Relaxed structures: Pnna BiTaO4(100) on Pnma SrCaSi(101)

1 cell of BiTaO4(100) on 1 of SrCaSi(101), with [001] along [010]; the film is strained by +3.5% and −1.1% in the plane and −0.1% along its normal. The learned potential PET-MAD placed the film on the substrate, for up to three pairs of terminations. DFT then relaxed up to 6 Å on each side of the interface, with the rest of the substrate held and the rest of the film rigid, and the same atoms of each slab alone.

The interface (14 Bi, 16 Ca, 56 O, 16 Si, 16 Sr and 14 Ta atoms), relaxed in r2SCAN+rVV10:
132
Lattice="4.911 0 0 0 12.1643 0 0 0 57.6" pbc="T T F"
Sr 3.693 10.848 7.144
Si 1.228 0.926 7.593
Sr 1.224 3.997 7.651
Ca 3.678 7.076 7.978
Si 1.222 8.576 8.535
Ca 3.686 1.682 8.958
Si 3.681 4.636 9.931
Ca 1.232 11.294 9.869
Ca 1.227 6.301 10.58
Sr 3.685 8.873 11.158
Sr 1.23 2.485 11.384
Si 3.685 12.09 11.479
Sr 3.683 5.219 13.291
Si 1.228 7.813 13.308
Sr 1.228 11.072 13.55
Ca 3.683 1.493 14.017
Si 1.228 3.177 14.589
Ca 3.683 8.585 14.911
Ca 1.228 5.994 15.801
Si 3.683 11.402 16.123
Ca 1.228 0.922 16.696
Sr 3.683 3.507 17.163
Si 3.683 6.766 17.404
Sr 1.228 9.36 17.422
Si 1.228 2.465 19.346
Sr 3.683 12.035 19.329
Sr 1.228 5.723 19.588
Ca 3.683 8.309 20.055
Si 1.228 9.993 20.627
Ca 3.683 3.236 20.949
Ca 1.228 0.646 21.839
Si 3.683 6.053 22.161
Ca 1.228 7.737 22.733
Sr 3.683 10.323 23.2
Si 3.683 1.417 23.442
Sr 1.228 4.011 23.459
Si 1.274 9.333 25.387
Sr 3.666 6.732 25.517
Sr 1.232 0.467 25.603
Ca 3.65 3.087 26.09
Si 1.203 4.611 26.451
Ca 3.748 10.017 26.922
Si 3.65 0.799 28.185
Ca 1.198 6.741 28.504
Ca 1.243 2.841 28.856
Si 3.702 8.206 29.265
Sr 1.308 10.488 29.471
O 1.045 4.972 30.174
Sr 3.616 5.189 30.262
Bi 3.647 0.949 30.838
O 2.089 2.769 30.888
O 0.064 11.388 31.204
O 2.458 10.441 31.621
Bi 3.272 8.459 31.924
Ta 1.345 4.075 32.005
O 2.373 5.612 32.412
O 4.466 4.034 32.472
Ta 1.044 11.091 32.8
O 0.216 9.168 32.881
O 1.695 0.703 32.999
O 2.138 3.406 33.707
O 4.394 6.616 33.817
Ta 3.45 5.027 34.156
O 4.614 11.603 34.208
O 2.101 10.318 34.347
Bi 0.833 8.041 34.707
Bi 1.057 1.766 34.772
O 4.644 4.206 35.346
O 2.177 5.635 35.38
Ta 3.416 10.984 35.55
O 2.648 0.702 35.73
O 4.203 9.148 35.72
O 1.744 3.063 36.696
O 0.167 6.767 36.691
Ta 0.96 4.916 36.902
O 2.233 10.371 37.059
O 4.604 11.626 37.052
Bi 3.268 1.874 37.616
Bi 3.557 7.955 37.62
O 4.595 4.291 38.177
O 2.222 5.548 38.184
Ta 0.958 10.996 38.335
O 1.748 0.685 38.547
O 0.17 9.147 38.541
O 2.627 3.064 39.507
O 4.199 6.768 39.506
Ta 3.413 4.912 39.716
O 2.138 10.371 39.874
O 4.676 11.629 39.867
Bi 1.104 1.873 40.43
Bi 0.81 7.953 40.431
O 4.685 4.285 40.993
O 2.145 5.542 40.997
Ta 3.414 10.997 41.148
O 2.624 0.684 41.36
O 4.201 9.146 41.353
O 1.744 3.063 42.325
O 0.167 6.767 42.32
Ta 0.96 4.916 42.53
O 2.233 10.371 42.688
O 4.604 11.626 42.681
Bi 3.268 1.874 43.245
Bi 3.557 7.955 43.248
O 4.595 4.291 43.805
O 2.222 5.548 43.812
Ta 0.958 10.996 43.964
O 1.748 0.685 44.175
O 0.17 9.147 44.169
O 2.603 3.066 45.101
O 4.162 6.792 45.157
Ta 3.416 4.898 45.376
O 2.162 10.372 45.526
O 4.675 11.628 45.503
Bi 1.105 1.967 46.105
Bi 0.811 7.863 46.09
O 4.758 4.233 46.472
O 2.177 5.526 46.697
Ta 3.393 11.089 46.748
O 2.564 0.638 47.092
O 4.358 9.224 47.141
O 1.941 3.086 47.845
O 0.149 6.754 47.998
Ta 0.985 4.887 48.241
O 2.34 10.171 48.312
O 4.62 11.896 48.282
Bi 3.652 8.106 48.909
Bi 3.288 2.086 49.07
O 4.593 3.682 49.118
Ta 0.901 10.884 49.317
O 2.025 5.353 49.584
O 0.034 9.34 50.029
O 1.593 12.03 50.47

The strained slab of Pnna BiTaO4(100) alone (14 Bi, 56 O and 14 Ta atoms), relaxed in r2SCAN+rVV10:
84
Lattice="4.911 0 0 0 12.1643 0 0 0 33.6" pbc="T T F"
O 0.316 6.663 6.965
O 1.645 3.938 7.207
Bi 4.03 9.191 7.303
O 4.769 11.184 7.46
O 2.275 10.1 7.891
Bi 2.937 2.535 7.993
Ta 0.815 5.436 8.136
O 4.324 4.111 8.692
Ta 1.046 11.121 8.929
O 1.639 0.803 8.99
O 2.357 6.033 9.012
O 0.033 9.184 9.191
O 4.78 6.322 9.875
O 2.391 3.232 9.979
Ta 3.452 4.979 10.372
O 4.657 11.635 10.404
O 2.07 10.393 10.534
Bi 0.855 8.054 10.856
Bi 1.064 1.831 11.025
O 4.697 4.154 11.574
O 2.258 5.603 11.665
Ta 3.432 10.97 11.717
O 2.653 0.7 11.901
O 4.185 9.115 11.888
O 1.752 3.048 12.889
O 0.175 6.751 12.884
Ta 0.968 4.901 13.094
O 4.612 11.61 13.245
O 2.241 10.356 13.252
Bi 3.276 1.859 13.809
Bi 3.565 7.94 13.812
O 4.603 4.276 14.369
O 2.229 5.533 14.376
Ta 0.965 10.981 14.528
O 1.755 0.669 14.739
O 0.178 9.132 14.733
O 2.635 3.048 15.699
O 4.207 6.752 15.698
Ta 3.421 4.896 15.909
O 2.146 10.356 16.067
O 4.684 11.614 16.059
Bi 1.112 1.858 16.622
Bi 0.818 7.938 16.624
O 4.693 4.27 17.185
O 2.153 5.527 17.189
Ta 3.422 10.981 17.341
O 4.209 9.131 17.545
O 2.632 0.669 17.552
O 1.752 3.048 18.517
O 0.175 6.751 18.512
Ta 0.968 4.901 18.723
O 2.241 10.356 18.88
O 4.612 11.61 18.873
Bi 3.276 1.859 19.437
Bi 3.565 7.94 19.441
O 4.603 4.276 19.998
O 2.229 5.533 20.005
Ta 0.965 10.981 20.156
O 1.755 0.669 20.368
O 0.178 9.132 20.361
O 2.611 3.05 21.293
O 4.17 6.777 21.35
Ta 3.424 4.882 21.568
O 2.17 10.357 21.718
O 4.683 11.613 21.696
Bi 1.113 1.952 22.297
Bi 0.819 7.847 22.282
O 4.766 4.218 22.665
O 2.185 5.511 22.89
Ta 3.401 11.074 22.94
O 2.572 0.623 23.284
O 4.366 9.208 23.333
O 1.949 3.071 24.037
O 0.157 6.738 24.19
Ta 0.993 4.872 24.433
O 2.348 10.156 24.504
O 4.628 11.881 24.475
Bi 3.66 8.09 25.102
Bi 3.295 2.071 25.262
O 4.601 3.667 25.31
Ta 0.909 10.868 25.509
O 2.033 5.337 25.776
O 0.042 9.325 26.221
O 1.601 12.014 26.663
